Relaxed structures from a DFT study of the aqueous cleavage of the Si-N bond of Si(NH2)2F-NHSiH3 (a cluster model of silicon nitride) by OH⁻; 2 further explicit waters

They can include metastable forms and fragments. Learned potentials proposed many of the starting structures.

The reactants' complex (1 F, 13 H, 3 N, 3 O and 2 Si atoms, charge -1, singlet), relaxed in B3LYP-D4 in a continuum of water:
22
pbc="F F F"
N 1.457 -0.382 -1.596
Si -0.221 -0.47 -1.268
N -0.881 1.048 -1.705
F -0.922 -1.667 -2.148
N -0.57 -0.934 0.325
Si -1.408 -2.315 0.929
O 0.47 0.94 2.175
O -0.583 2.813 0.66
O 2.676 0.979 0.746
H 1.763 0.1 -2.442
H 2.008 -1.232 -1.473
H -0.489 1.53 -2.515
H -1.898 1.135 -1.721
H -0.214 -0.287 1.067
H -1.422 -2.223 2.41
H -0.757 -3.596 0.541
H -2.814 -2.389 0.446
H 0.466 0.964 3.142
H -0.2 2.143 1.312
H -0.665 2.295 -0.169
H 1.875 0.973 1.363
H 2.328 0.572 -0.076

The products' complex (1 F, 13 H, 3 N, 3 O and 2 Si atoms, charge -1, singlet), relaxed in B3LYP-D4 in a continuum of water:
22
pbc="F F F"
N -1.826 0.63 0.05
Si -1.412 -0.34 -1.31
N -0.469 0.677 -2.333
F -2.742 -0.583 -2.262
N 0.978 1.232 1.284
Si 0.998 1.643 2.965
O -0.857 -1.755 -0.855
O 1.314 -1.593 0.745
O 0.511 -3.194 -2.584
H -2.282 1.529 -0.1
H -2.22 0.172 0.87
H -0.342 0.397 -3.305
H 0.416 1.025 -1.965
H 1.605 1.753 0.669
H 2.386 1.499 3.474
H 0.543 3.025 3.29
H 0.101 0.696 3.672
H -0.01 -2.632 -1.929
H 0.51 -1.68 0.161
H 1.31 -0.637 0.989
H 0.047 1.159 0.844
H 1.439 -3.024 -2.37

An intermediate (1 F, 13 H, 3 N, 3 O and 2 Si atoms, charge -1, singlet), relaxed in B3LYP-D4 in a continuum of water:
22
pbc="F F F"
N -0.087 0.185 -1.749
Si -0.536 0.201 0.324
N -2.002 1.025 -0.127
F -0.899 0.422 2.016
N 0.975 1.07 0.548
Si 1.564 1.681 2.039
O -0.492 -1.417 0.314
O -1.882 -2.646 -1.483
O 1.823 -2.419 -0.286
H -0.816 -0.323 -2.255
H 0.783 -0.327 -1.915
H -2.145 1.431 -1.046
H -2.503 1.552 0.583
H 1.591 1.207 -0.25
H 2.891 2.307 1.769
H 1.783 0.649 3.089
H 0.709 2.737 2.651
H 0.012 1.101 -2.196
H -2.811 -2.506 -1.254
H -1.355 -2.143 -0.763
H 2.477 -1.78 0.031
H 0.921 -2.007 -0.04

An intermediate (1 F, 13 H, 3 N, 3 O and 2 Si atoms, charge -1, singlet), relaxed in B3LYP-D4 in a continuum of water:
22
pbc="F F F"
N 0.372 0.87 1.398
Si -0.059 0.417 -0.258
N -0.545 -1.265 -0.564
F 1.64 -0.114 -0.477
N 0.187 1.52 -1.596
Si 1.619 1.716 -2.517
O -1.018 -2.999 1.514
O -0.299 -1.016 3.359
O -1.734 0.956 -0.063
H 1.365 1.017 1.569
H -0.148 1.663 1.772
H -1.445 -1.349 -1.037
H 0.14 -1.813 -1.083
H -0.608 2.099 -1.861
H 2.055 0.499 -3.255
H 1.343 2.76 -3.548
H 2.797 2.191 -1.741
H -1.969 -3.181 1.481
H -0.853 -2.34 0.764
H -0.055 -0.346 2.658
H -2.192 0.503 0.657
H -0.594 -1.787 2.828

An intermediate (1 F, 13 H, 3 N, 3 O and 2 Si atoms, charge -1, singlet), relaxed in B3LYP-D4 in a continuum of water:
22
pbc="F F F"
N 1.95 -1.482 0.077
Si 1.26 0.057 0.457
N 0.494 0.428 1.986
F 2.76 0.725 0.9
N -0.652 -0.832 -0.093
Si -0.763 -1.632 -1.68
O 1.001 1.151 -0.753
O -1.449 2.475 1.331
O -1.456 1.736 -1.226
H 1.42 -2.347 0.122
H 2.915 -1.645 0.355
H -0.185 -0.23 2.366
H 1.137 0.696 2.731
H -0.964 -1.462 0.653
H 0.069 -0.918 -2.666
H -0.286 -3.021 -1.5
H -2.173 -1.655 -2.137
H 0.033 1.395 -0.997
H -0.756 1.845 1.645
H -1.508 2.262 0.348
H -1.554 2.484 -1.832
H -1.295 -0.03 -0.087
